Relaxed structures from a DFT study of the N vacancy at the I1 stacking fault on (0001) in GaN (P63mc)

They can include metastable forms and reference structures, such as a clean host or a free molecule. Learned potentials proposed many of the starting structures, and made any amorphous part.

A guest at one site (Ga108N107, charge +1), relaxed in r2SCAN:
215
Lattice="9.551 -5.5143 0 0 11.0286 0 -1.5918 0.9191 23.3344" pbc="T T T"
Ga 4.776 -2.757 0
Ga 7.959 -2.757 0
Ga 0 0 0
Ga 3.184 0 0
Ga 6.368 0 0
Ga 1.592 2.757 0.001
Ga 4.776 2.757 0
Ga 7.96 2.757 0
Ga 0 5.514 0
Ga 3.184 5.514 0
Ga 6.368 5.514 0
Ga 1.592 8.271 0
N 4.776 -2.757 1.953
N 7.959 -2.757 1.953
N 0 0 1.954
N 3.184 0 1.954
N 6.368 0 1.954
N 1.592 2.757 1.954
N 4.776 2.757 1.954
N 7.959 2.757 1.953
N 0 5.514 1.953
N 3.184 5.514 1.954
N 6.367 5.514 1.953
N 1.592 8.271 1.953
Ga 6.367 -3.676 2.589
Ga 1.592 -0.919 2.589
Ga 4.776 -0.919 2.589
Ga 7.959 -0.919 2.589
Ga 0 1.838 2.589
Ga 3.184 1.838 2.589
Ga 6.368 1.838 2.589
Ga 1.592 4.595 2.589
Ga 4.776 4.595 2.589
Ga 7.959 4.595 2.589
Ga 0 7.352 2.589
Ga 3.184 7.352 2.589
N 6.368 -3.676 4.546
N 1.592 -0.919 4.547
N 4.775 -0.919 4.546
N 7.959 -0.919 4.547
N 0 1.838 4.547
N 3.184 1.838 4.548
N 6.367 1.838 4.546
N 1.592 4.595 4.547
N 4.776 4.595 4.547
N 7.96 4.595 4.546
N 0 7.352 4.546
N 3.184 7.352 4.546
Ga 4.776 -2.757 5.178
Ga 7.959 -2.757 5.178
Ga 0 -0.001 5.178
Ga 3.184 -0.001 5.178
Ga 6.367 0 5.178
Ga 1.592 2.757 5.175
Ga 4.776 2.757 5.178
Ga 7.959 2.757 5.178
Ga 0 5.515 5.178
Ga 3.184 5.515 5.178
Ga 6.368 5.515 5.178
Ga 1.592 8.271 5.178
N 4.776 -2.757 7.137
N 7.96 -2.758 7.14
N 0 0 7.14
N 3.184 0 7.14
N 6.367 0 7.137
N 1.592 2.757 7.142
N 4.775 2.757 7.14
N 7.959 2.757 7.137
N 0.001 5.514 7.14
N 3.183 5.514 7.14
N 6.368 5.514 7.137
N 1.592 8.271 7.137
Ga 4.777 -0.92 7.768
Ga 7.958 -0.918 7.768
Ga -0.002 1.837 7.758
Ga 3.186 1.837 7.758
Ga 6.369 1.837 7.768
Ga 1.592 4.597 7.758
Ga 4.777 4.596 7.768
Ga 7.958 4.594 7.768
Ga 0 7.354 7.768
Ga 3.184 7.354 7.768
Ga 6.366 7.352 7.768
Ga 1.592 10.107 7.768
N 6.37 -3.675 9.729
N 4.774 -0.918 9.729
N 7.958 -0.919 9.727
N 0.003 1.84 9.74
N 3.181 1.84 9.74
N 6.365 1.839 9.729
N 1.592 4.592 9.74
N 4.777 4.596 9.727
N 7.961 4.597 9.729
N 0 7.35 9.729
N 3.184 7.35 9.729
N 1.592 10.108 9.727
Ga 1.592 2.757 10.297
Ga 4.776 -2.757 10.359
Ga 7.953 -2.752 10.358
Ga 3.182 -0.008 10.357
Ga 6.366 0.001 10.359
Ga 4.782 2.763 10.357
Ga 7.959 2.757 10.359
Ga -0.008 5.517 10.358
Ga 3.192 5.517 10.357
Ga 6.37 5.515 10.359
Ga 1.592 8.269 10.359
Ga 0.002 11.02 10.357
N 4.776 -2.757 12.318
N 7.978 -2.76 12.316
N 0.008 0.017 12.315
N 3.176 0.018 12.316
N 6.368 0 12.316
N 4.757 2.755 12.315
N 7.959 2.757 12.318
N 0.012 5.499 12.316
N 3.173 5.499 12.315
N 6.367 5.514 12.316
N 1.592 8.272 12.316
Ga 6.368 -1.835 12.966
Ga 1.592 0.913 12.971
Ga 4.78 0.917 12.967
Ga 7.957 0.917 12.966
Ga -0.004 3.679 12.971
Ga 3.19 3.68 12.971
Ga 6.367 3.679 12.966
Ga 1.592 6.438 12.966
Ga 4.779 6.432 12.966
Ga 7.956 6.431 12.966
Ga 0.003 9.189 12.966
Ga 3.181 9.189 12.966
N 3.183 -1.835 14.911
N 6.371 -1.84 14.911
N 1.592 0.931 14.903
N 4.778 0.918 14.91
N 7.962 0.917 14.911
N 0.01 3.67 14.903
N 3.174 3.67 14.903
N 6.364 3.675 14.911
N 1.592 6.436 14.91
N 4.773 6.431 14.911
N 7.957 6.432 14.91
N 0.001 9.194 14.911
Ga 4.776 -2.757 15.559
Ga 7.956 -2.763 15.559
Ga 3.191 0 15.559
Ga 6.371 -0.002 15.561
Ga 1.592 2.757 15.576
Ga 4.779 2.751 15.559
Ga 7.959 2.757 15.559
Ga 0.003 5.52 15.559
Ga 3.181 5.52 15.559
Ga 6.365 5.513 15.561
Ga 1.592 8.275 15.561
Ga -0.007 11.028 15.559
N 4.776 -2.757 17.504
N 7.962 -2.756 17.502
N 0.002 0.001 17.502
N 3.182 0.001 17.502
N 6.367 0 17.505
N 1.592 2.757 17.511
N 4.773 2.758 17.502
N 7.959 2.757 17.504
N 0.001 5.512 17.502
N 3.184 5.512 17.502
N 6.368 5.514 17.505
N 1.592 8.271 17.505
Ga 7.96 -4.595 18.152
Ga 3.184 -1.838 18.152
Ga 6.367 -1.838 18.152
Ga 1.592 0.917 18.157
Ga 4.775 0.919 18.152
Ga 7.959 0.919 18.152
Ga -0.001 3.677 18.157
Ga 3.185 3.677 18.157
Ga 6.368 3.676 18.152
Ga 1.592 6.433 18.152
Ga 4.776 6.433 18.152
Ga 0 9.19 18.152
N 7.96 -4.595 20.099
N 3.184 -1.838 20.099
N 6.368 -1.839 20.099
N 1.592 0.919 20.101
N 4.775 0.919 20.099
N 7.96 0.919 20.099
N 0 3.676 20.101
N 3.184 3.676 20.101
N 6.367 3.676 20.099
N 1.592 6.433 20.099
N 4.775 6.433 20.099
N 0 9.191 20.099
Ga 4.776 -2.757 20.743
Ga 7.959 -2.758 20.745
Ga 0 0 20.745
Ga 3.184 0 20.745
Ga 6.368 0 20.743
Ga 1.592 2.757 20.746
Ga 4.776 2.757 20.745
Ga 7.959 2.757 20.743
Ga 0 5.515 20.745
Ga 3.184 5.515 20.745
Ga 6.367 5.514 20.743
Ga 1.592 8.272 20.743
N 4.776 -2.757 22.693
N 7.959 -2.757 22.695
N 0 0 22.694
N 3.184 0 22.694
N 6.368 0 22.693
N 1.592 2.757 22.695
N 4.776 2.757 22.694
N 7.959 2.757 22.693
N 0 5.514 22.695
N 3.184 5.514 22.694
N 6.368 5.514 22.693
N 1.592 8.271 22.693

A guest at one site (Ga108N107, charge +1), relaxed in r2SCAN:
215
Lattice="9.551 -5.5143 0 0 11.0286 0 -1.5918 0.9191 23.3344" pbc="T T T"
N 4.776 -2.757 1.954
N 7.959 -2.757 1.954
N 0 0 1.955
N 3.183 0 1.955
N 6.367 0 1.955
N 1.592 2.757 1.955
N 4.775 2.757 1.955
N 7.959 2.757 1.954
N 0 5.514 1.954
N 3.184 5.514 1.955
N 6.367 5.514 1.954
N 1.592 8.272 1.954
Ga 6.367 -3.676 2.586
Ga 1.591 -0.919 2.586
Ga 4.776 -0.919 2.586
Ga 7.96 -0.919 2.585
Ga -0.001 1.838 2.586
Ga 3.184 1.838 2.584
Ga 6.368 1.838 2.586
Ga 1.592 4.596 2.586
Ga 4.776 4.596 2.586
Ga 7.959 4.595 2.585
Ga 0 7.353 2.586
Ga 3.184 7.353 2.585
N 6.367 -3.676 4.545
N 1.593 -0.918 4.548
N 4.774 -0.918 4.548
N 7.959 -0.919 4.544
N 0.001 1.839 4.548
N 3.184 1.838 4.55
N 6.366 1.839 4.548
N 1.592 4.594 4.548
N 4.775 4.594 4.548
N 7.959 4.595 4.544
N 0 7.353 4.545
N 3.184 7.353 4.544
Ga 7.958 -2.756 5.176
Ga 3.184 -0.001 5.169
Ga 6.369 -0.001 5.175
Ga 1.591 2.758 5.169
Ga 4.776 2.758 5.169
Ga 7.96 2.758 5.176
Ga -0.001 5.515 5.176
Ga 3.184 5.517 5.175
Ga 6.368 5.515 5.176
Ga 1.592 8.27 5.176
Ga 4.775 8.27 5.176
Ga -0.002 11.028 5.175
N 4.775 -2.755 7.136
N 7.961 -2.758 7.136
N 6.369 -0.001 7.134
N 7.957 2.756 7.136
N 0.002 5.513 7.136
N 3.184 5.517 7.134
N 6.365 5.513 7.136
N 1.592 8.274 7.136
N -0.002 11.028 7.134
N 3.183 0.005 7.152
N 1.595 2.755 7.152
N 4.772 2.755 7.152
Ga 3.184 1.838 7.725
Ga 6.367 -3.676 7.767
Ga 4.785 -0.921 7.766
Ga 7.962 -0.92 7.769
Ga -0.007 1.832 7.767
Ga 6.374 1.832 7.766
Ga 1.594 4.605 7.766
Ga 4.773 4.605 7.766
Ga 7.956 4.594 7.769
Ga 0 7.353 7.767
Ga 3.184 7.356 7.769
Ga 1.583 10.107 7.767
N 6.367 -3.676 9.724
N 1.597 -0.901 9.723
N 4.77 -0.901 9.723
N 7.961 -0.92 9.724
N 0.018 1.834 9.723
N 6.349 1.834 9.723
N 1.605 4.582 9.723
N 4.762 4.582 9.723
N 7.958 4.595 9.724
N 0 7.352 9.724
N 3.184 7.354 9.724
Ga 7.959 -2.755 10.368
Ga 3.184 -0.009 10.369
Ga 6.373 -0.003 10.372
Ga 1.584 2.762 10.369
Ga 4.783 2.762 10.369
Ga 7.959 2.759 10.368
Ga -0.002 5.513 10.368
Ga 3.184 5.521 10.372
Ga 6.369 5.513 10.368
Ga 1.593 8.271 10.368
Ga 4.774 8.271 10.368
Ga -0.006 11.025 10.373
N 4.776 -2.753 12.315
N 7.962 -2.76 12.315
N 3.184 0.014 12.304
N 6.369 -0.001 12.317
N 1.604 2.75 12.304
N 4.763 2.75 12.303
N 7.956 2.755 12.315
N 0.004 5.513 12.315
N 3.184 5.516 12.317
N 6.364 5.513 12.315
N 1.591 8.275 12.315
N -0.002 11.028 12.317
Ga 6.37 -1.839 12.968
Ga 1.586 0.916 12.969
Ga 4.781 0.916 12.969
Ga 7.961 0.918 12.968
Ga -0.003 3.678 12.963
Ga 3.184 3.683 12.969
Ga 6.37 3.678 12.963
Ga 1.592 6.436 12.968
Ga 4.775 6.436 12.968
Ga 7.957 6.432 12.968
Ga -0.003 9.19 12.968
Ga 3.183 9.187 12.963
N 3.183 -1.834 14.907
N 6.369 -1.838 14.912
N 1.592 0.919 14.91
N 4.775 0.919 14.91
N 7.96 0.918 14.912
N 0.003 3.674 14.907
N 3.183 3.676 14.91
N 6.363 3.674 14.907
N 1.592 6.435 14.912
N 4.775 6.435 14.912
N 7.958 6.432 14.912
N -0.002 9.19 14.912
Ga 4.776 -2.755 15.559
Ga 7.96 -2.758 15.559
Ga 3.183 0.001 15.561
Ga 6.368 0 15.56
Ga 1.593 2.757 15.561
Ga 4.774 2.757 15.561
Ga 7.958 2.756 15.559
Ga 0.001 5.514 15.559
Ga 3.184 5.516 15.56
Ga 6.366 5.514 15.559
Ga 1.591 8.273 15.559
Ga -0.001 11.028 15.56
N 4.775 -2.756 17.506
N 7.96 -2.757 17.506
N 0 0 17.506
N 3.184 0.001 17.506
N 6.367 0 17.506
N 1.592 2.757 17.506
N 4.775 2.757 17.506
N 7.958 2.758 17.506
N 0 5.514 17.506
N 3.184 5.514 17.506
N 6.367 5.514 17.506
N 1.592 8.272 17.506
Ga 7.959 -4.595 18.15
Ga 3.183 -1.838 18.151
Ga 6.367 -1.838 18.15
Ga 1.591 0.919 18.152
Ga 4.776 0.919 18.152
Ga 7.959 0.919 18.15
Ga 0 3.676 18.151
Ga 3.183 3.677 18.152
Ga 6.367 3.676 18.151
Ga 1.592 6.434 18.15
Ga 4.775 6.434 18.15
Ga 0 9.191 18.15
N 7.959 -4.595 20.101
N 3.183 -1.838 20.101
N 6.367 -1.838 20.101
N 1.592 0.919 20.102
N 4.775 0.919 20.101
N 7.959 0.919 20.101
N 0 3.676 20.101
N 3.183 3.676 20.102
N 6.367 3.676 20.101
N 1.592 6.434 20.101
N 4.775 6.434 20.101
N 0 9.191 20.101
Ga 4.775 -2.757 20.741
Ga 7.959 -2.757 20.741
Ga 0 0 20.741
Ga 3.184 0 20.742
Ga 6.367 0 20.741
Ga 1.592 2.757 20.742
Ga 4.775 2.757 20.742
Ga 7.959 2.757 20.741
Ga 0 5.515 20.741
Ga 3.183 5.515 20.741
Ga 6.367 5.515 20.741
Ga 1.592 8.272 20.741
N 4.775 -2.757 22.695
N 7.959 -2.757 22.695
N 0 0 22.695
N 3.183 0 22.696
N 6.367 0 22.695
N 1.592 2.757 22.696
N 4.775 2.757 22.696
N 7.959 2.757 22.695
N 0 5.514 22.695
N 3.183 5.514 22.695
N 6.367 5.515 22.695
N 1.592 8.272 22.695
Ga 3.184 -1.838 23.331
Ga 6.367 -1.838 23.331
Ga -1.592 0.919 23.331
Ga 1.592 0.919 23.331
Ga 4.775 0.919 23.331
Ga 0 3.677 23.331
Ga 3.184 3.677 23.331
Ga 6.367 3.676 23.331
Ga -1.592 6.434 23.331
Ga 1.592 6.434 23.331
Ga 4.775 6.434 23.331
Ga 0 9.191 23.331

A guest at one site (Ga108N107, charge +1), relaxed in r2SCAN:
215
Lattice="9.551 -5.5143 0 0 11.0286 0 -1.5918 0.9191 23.3344" pbc="T T T"
Ga 4.776 -2.758 0.002
Ga 7.96 -2.757 0.001
Ga 0 0 0.002
Ga 3.184 0 0.003
Ga 6.369 0 0.002
Ga 1.592 2.757 0.002
Ga 4.777 2.757 0.002
Ga 7.96 2.757 0.001
Ga 0.001 5.514 0.001
Ga 3.184 5.514 0.001
Ga 6.368 5.514 0.001
Ga 1.593 8.271 0.002
N 4.776 -2.757 1.952
N 7.96 -2.757 1.951
N 0.001 0 1.952
N 3.184 0 1.953
N 6.368 0 1.952
N 1.593 2.757 1.952
N 4.776 2.757 1.952
N 7.96 2.757 1.951
N 0.001 5.514 1.951
N 3.184 5.514 1.951
N 6.368 5.514 1.951
N 1.593 8.271 1.952
Ga 6.368 -3.676 2.592
Ga 1.593 -0.919 2.592
Ga 4.776 -0.919 2.592
Ga 7.96 -0.919 2.592
Ga 0.001 1.838 2.592
Ga 3.184 1.838 2.592
Ga 6.368 1.838 2.592
Ga 1.593 4.595 2.592
Ga 4.776 4.596 2.592
Ga 7.96 4.595 2.592
Ga 0.001 7.352 2.592
Ga 3.185 7.352 2.592
N 6.368 -3.676 4.545
N 1.593 -0.919 4.546
N 4.776 -0.919 4.546
N 7.96 -0.919 4.545
N 0.001 1.838 4.546
N 3.184 1.838 4.546
N 6.368 1.838 4.546
N 1.593 4.595 4.545
N 4.776 4.595 4.545
N 7.96 4.595 4.545
N 0.001 7.352 4.545
N 3.185 7.352 4.546
Ga 4.776 -2.757 5.181
Ga 7.96 -2.757 5.181
Ga 0.001 0 5.181
Ga 3.185 0 5.182
Ga 6.368 0 5.181
Ga 1.593 2.757 5.181
Ga 4.777 2.757 5.181
Ga 7.96 2.757 5.181
Ga 0.001 5.514 5.181
Ga 3.184 5.514 5.181
Ga 6.368 5.514 5.181
Ga 1.593 8.271 5.181
N 4.776 -2.756 7.138
N 7.96 -2.757 7.138
N 0.001 0 7.139
N 3.184 0 7.14
N 6.368 0 7.138
N 1.593 2.757 7.139
N 4.776 2.757 7.138
N 7.96 2.758 7.138
N 0.001 5.514 7.138
N 3.184 5.514 7.138
N 6.369 5.514 7.138
N 1.593 8.272 7.138
Ga 6.368 -3.676 7.77
Ga 1.593 -0.92 7.769
Ga 4.776 -0.919 7.771
Ga 7.96 -0.919 7.77
Ga 0 1.839 7.769
Ga 3.185 1.839 7.769
Ga 6.369 1.838 7.77
Ga 1.593 4.595 7.771
Ga 4.777 4.596 7.77
Ga 7.96 4.595 7.771
Ga 0.001 7.352 7.77
Ga 3.185 7.352 7.77
N 6.367 -3.675 9.729
N 1.593 -0.919 9.733
N 4.774 -0.917 9.735
N 7.959 -0.919 9.729
N 0.001 1.838 9.733
N 3.185 1.838 9.733
N 6.369 1.839 9.729
N 1.593 4.592 9.735
N 4.778 4.596 9.729
N 7.963 4.597 9.735
N 0.001 7.351 9.729
N 3.184 7.351 9.729
Ga 7.956 -2.755 10.357
Ga 0.002 0.001 10.352
Ga 3.183 0.001 10.352
Ga 6.369 0.002 10.359
Ga 1.593 2.756 10.352
Ga 4.78 2.759 10.357
Ga 7.961 2.756 10.359
Ga -0.001 5.514 10.359
Ga 3.187 5.514 10.359
Ga 6.368 5.516 10.359
Ga 1.593 8.267 10.357
Ga 4.775 8.27 10.359
N 4.774 -2.756 12.321
N 7.958 -2.756 12.319
N 0.006 0.003 12.338
N 3.18 0.003 12.338
N 6.366 0.002 12.321
N 1.593 2.752 12.338
N 4.779 2.759 12.319
N 7.963 2.758 12.321
N 0 5.511 12.321
N 3.185 5.511 12.321
N 6.37 5.516 12.321
N 1.593 8.269 12.319
Ga 1.593 0.919 12.919
Ga 7.953 -4.588 12.955
Ga 6.365 -1.836 12.956
Ga 4.783 0.926 12.955
Ga 7.96 0.919 12.956
Ga -0.008 3.679 12.955
Ga 3.194 3.679 12.955
Ga 6.372 3.678 12.956
Ga 1.593 6.43 12.956
Ga 4.776 6.433 12.956
Ga 0.003 9.181 12.955
Ga 3.182 9.181 12.955
N 7.979 -4.591 14.91
N 3.172 -1.824 14.91
N 6.367 -1.837 14.911
N 4.758 0.923 14.91
N 7.96 0.919 14.912
N 0.006 3.658 14.91
N 3.179 3.658 14.91
N 6.37 3.677 14.911
N 1.593 6.432 14.911
N 4.776 6.434 14.912
N 0.014 9.205 14.91
Ga 4.778 -2.755 15.558
Ga 7.954 -2.754 15.56
Ga 3.191 -0.004 15.56
Ga 6.368 -0.003 15.558
Ga 1.593 2.765 15.56
Ga 4.782 2.761 15.56
Ga 7.958 2.759 15.558
Ga 0.003 5.515 15.558
Ga 3.182 5.515 15.558
Ga 6.369 5.512 15.558
Ga 1.593 8.265 15.56
Ga -0.006 11.025 15.56
N 4.773 -2.755 17.502
N 7.957 -2.755 17.503
N 0.011 0.006 17.492
N 3.174 0.006 17.492
N 6.365 0.002 17.502
N 1.593 2.745 17.492
N 4.779 2.759 17.503
N 7.963 2.759 17.502
N 0.001 5.511 17.502
N 3.184 5.511 17.502
N 6.372 5.516 17.502
N 1.593 8.268 17.503
Ga 7.957 -4.589 18.151
Ga 6.365 -1.836 18.153
Ga 1.593 0.919 18.166
Ga 4.78 0.925 18.151
Ga 7.96 0.919 18.15
Ga -0.006 3.676 18.151
Ga 3.191 3.676 18.151
Ga 6.372 3.678 18.153
Ga 1.593 6.429 18.153
Ga 4.776 6.433 18.15
Ga 0.004 9.185 18.151
Ga 3.181 9.185 18.151
N 7.962 -4.596 20.094
N 3.184 -1.835 20.094
N 6.368 -1.838 20.097
N 1.593 0.919 20.101
N 4.774 0.918 20.094
N 7.96 0.919 20.096
N 0.003 3.675 20.094
N 3.182 3.675 20.094
N 6.368 3.676 20.097
N 1.593 6.434 20.097
N 4.776 6.433 20.096
N 0.001 9.193 20.094
Ga 4.776 -2.757 20.744
Ga 7.96 -2.757 20.744
Ga 0 -0.001 20.748
Ga 3.186 -0.001 20.748
Ga 6.368 0 20.744
Ga 1.593 2.759 20.748
Ga 4.776 2.757 20.744
Ga 7.96 2.757 20.744
Ga 0.001 5.514 20.744
Ga 3.185 5.514 20.744
Ga 6.368 5.514 20.744
Ga 1.593 8.272 20.744
N 4.776 -2.757 22.691
N 7.96 -2.757 22.69
N 0.001 0 22.693
N 3.184 0 22.693
N 6.368 0.001 22.691
N 1.593 2.757 22.693
N 4.776 2.757 22.69
N 7.961 2.757 22.691
N 0.001 5.514 22.691
N 3.185 5.514 22.691
N 6.369 5.515 22.691
N 1.593 8.272 22.69

A guest at one site (Ga108N107, charge +1), relaxed in r2SCAN:
215
Lattice="9.551 -5.5143 0 0 11.0286 0 -1.5918 0.9191 23.3344" pbc="T T T"
N 4.776 -2.757 1.952
N 7.961 -2.757 1.956
N 0.001 0.002 1.956
N 3.184 0.002 1.956
N 6.367 0.001 1.952
N 1.592 2.758 1.958
N 4.775 2.757 1.956
N 7.96 2.758 1.952
N 0.001 5.514 1.956
N 3.183 5.514 1.956
N 6.368 5.515 1.952
N 1.592 8.272 1.952
Ga 6.366 -3.676 2.583
Ga 4.777 -0.919 2.583
Ga 7.958 -0.917 2.583
Ga -0.001 1.838 2.576
Ga 3.185 1.838 2.576
Ga 6.369 1.838 2.583
Ga 1.592 4.597 2.576
Ga 4.778 4.597 2.583
Ga 7.958 4.595 2.583
Ga 0 7.354 2.583
Ga 3.184 7.354 2.583
Ga 1.592 10.108 2.583
N 6.37 -3.675 4.543
N 4.774 -0.917 4.543
N 7.958 -0.917 4.542
N 6.366 1.84 4.543
N 4.778 4.597 4.542
N 7.962 4.597 4.543
N 0.001 7.35 4.543
N 3.184 7.35 4.543
N 1.592 10.108 4.542
N 0.004 1.841 4.559
N 3.181 1.841 4.559
N 1.592 4.592 4.559
Ga 1.592 2.758 5.129
Ga 4.776 -2.757 5.175
Ga 7.953 -2.75 5.174
Ga 3.182 -0.009 5.174
Ga 6.365 0.002 5.176
Ga 4.783 2.764 5.174
Ga 7.96 2.758 5.175
Ga -0.009 5.517 5.174
Ga 3.193 5.517 5.174
Ga 6.371 5.516 5.176
Ga 1.592 8.269 5.176
Ga 0.003 11.02 5.174
N 4.776 -2.757 7.132
N 7.978 -2.753 7.13
N 0.013 0.015 7.13
N 3.171 0.015 7.13
N 6.366 0.001 7.131
N 4.757 2.762 7.13
N 7.96 2.757 7.132
N 0.006 5.497 7.13
N 3.178 5.496 7.13
N 6.369 5.516 7.131
N 1.592 8.27 7.131
Ga 4.778 -0.917 7.778
Ga 7.954 -0.916 7.78
Ga -0.006 1.835 7.78
Ga 3.19 1.835 7.78
Ga 6.367 1.836 7.778
Ga 1.592 4.603 7.78
Ga 4.782 4.599 7.78
Ga 7.958 4.597 7.778
Ga 0.003 7.354 7.778
Ga 3.182 7.354 7.778
Ga 6.368 7.35 7.778
Ga 1.592 10.104 7.78
N 6.371 -3.674 9.723
N 4.773 -0.917 9.723
N 7.957 -0.917 9.724
N 0.011 1.844 9.713
N 3.174 1.845 9.713
N 6.364 1.84 9.723
N 1.592 4.583 9.713
N 4.779 4.597 9.724
N 7.963 4.598 9.723
N 0.001 7.349 9.723
N 3.184 7.349 9.723
N 1.592 10.106 9.724
Ga 4.776 -2.757 10.369
Ga 7.956 -2.751 10.369
Ga 3.181 -0.006 10.369
Ga 6.364 0.002 10.372
Ga 1.592 2.757 10.385
Ga 4.779 2.763 10.37
Ga 7.96 2.757 10.369
Ga -0.006 5.514 10.369
Ga 3.191 5.515 10.37
Ga 6.371 5.517 10.372
Ga 1.592 8.268 10.372
Ga 0.004 11.023 10.369
N 4.776 -2.757 12.316
N 7.962 -2.758 12.314
N 0.001 0.003 12.314
N 3.184 0.003 12.314
N 6.368 0 12.318
N 1.592 2.757 12.322
N 4.773 2.756 12.314
N 7.96 2.757 12.316
N 0.003 5.513 12.314
N 3.182 5.513 12.314
N 6.367 5.514 12.318
N 1.592 8.272 12.318
Ga 7.959 -4.595 12.968
Ga 3.185 -1.837 12.966
Ga 6.368 -1.838 12.966
Ga 1.592 0.918 12.97
Ga 4.777 0.919 12.968
Ga 7.96 0.919 12.966
Ga -0.001 3.677 12.97
Ga 3.185 3.677 12.97
Ga 6.368 3.676 12.966
Ga 1.592 6.434 12.968
Ga 4.775 6.434 12.966
Ga 0 9.191 12.966
N 7.96 -4.595 14.914
N 3.184 -1.837 14.913
N 6.368 -1.838 14.913
N 1.592 0.919 14.915
N 4.776 0.919 14.914
N 7.96 0.919 14.913
N 0 3.676 14.915
N 3.184 3.677 14.915
N 6.367 3.676 14.913
N 1.592 6.434 14.914
N 4.775 6.433 14.913
N 0 9.192 14.913
Ga 4.776 -2.757 15.558
Ga 7.959 -2.757 15.559
Ga 0 0 15.559
Ga 3.184 0 15.559
Ga 6.368 0 15.558
Ga 1.592 2.757 15.56
Ga 4.776 2.757 15.559
Ga 7.96 2.757 15.558
Ga 0.001 5.515 15.559
Ga 3.184 5.515 15.559
Ga 6.367 5.514 15.558
Ga 1.592 8.272 15.558
N 4.776 -2.757 17.508
N 7.96 -2.757 17.509
N 0 0 17.509
N 3.184 0 17.509
N 6.368 0 17.508
N 1.592 2.758 17.51
N 4.776 2.757 17.509
N 7.96 2.757 17.508
N 0 5.515 17.509
N 3.184 5.515 17.509
N 6.368 5.515 17.508
N 1.592 8.272 17.508
Ga 7.959 -4.595 18.149
Ga 3.184 -1.838 18.149
Ga 6.368 -1.838 18.149
Ga 1.592 0.919 18.15
Ga 4.776 0.919 18.149
Ga 7.959 0.919 18.149
Ga 0 3.677 18.15
Ga 3.184 3.677 18.15
Ga 6.368 3.677 18.149
Ga 1.592 6.434 18.149
Ga 4.776 6.434 18.149
Ga 0 9.191 18.149
N 7.96 -4.595 20.103
N 3.184 -1.838 20.102
N 6.368 -1.838 20.103
N 1.592 0.92 20.103
N 4.776 0.919 20.103
N 7.96 0.919 20.103
N 0 3.677 20.104
N 3.184 3.677 20.103
N 6.368 3.677 20.102
N 1.592 6.434 20.103
N 4.776 6.434 20.103
N 0 9.191 20.103
Ga 4.776 -2.757 20.739
Ga 7.959 -2.757 20.739
Ga 0 0 20.739
Ga 3.184 0 20.739
Ga 6.368 0 20.739
Ga 1.592 2.757 20.739
Ga 4.776 2.758 20.739
Ga 7.959 2.757 20.739
Ga 0 5.515 20.739
Ga 3.184 5.515 20.739
Ga 6.368 5.515 20.739
Ga 1.592 8.272 20.739
N 4.776 -2.756 22.696
N 7.96 -2.757 22.697
N 0 0.001 22.697
N 3.184 0.001 22.696
N 6.368 0 22.697
N 1.592 2.758 22.697
N 4.776 2.758 22.696
N 7.959 2.757 22.696
N 0 5.515 22.697
N 3.184 5.515 22.697
N 6.368 5.515 22.696
N 1.592 8.271 22.696
Ga 3.184 -1.838 23.328
Ga 6.367 -1.838 23.328
Ga -1.592 0.919 23.328
Ga 1.592 0.919 23.328
Ga 4.775 0.92 23.327
Ga 0 3.677 23.326
Ga 3.185 3.677 23.328
Ga 6.368 3.677 23.328
Ga -1.592 6.434 23.328
Ga 1.592 6.434 23.328
Ga 4.776 6.434 23.328
Ga 0 9.19 23.327
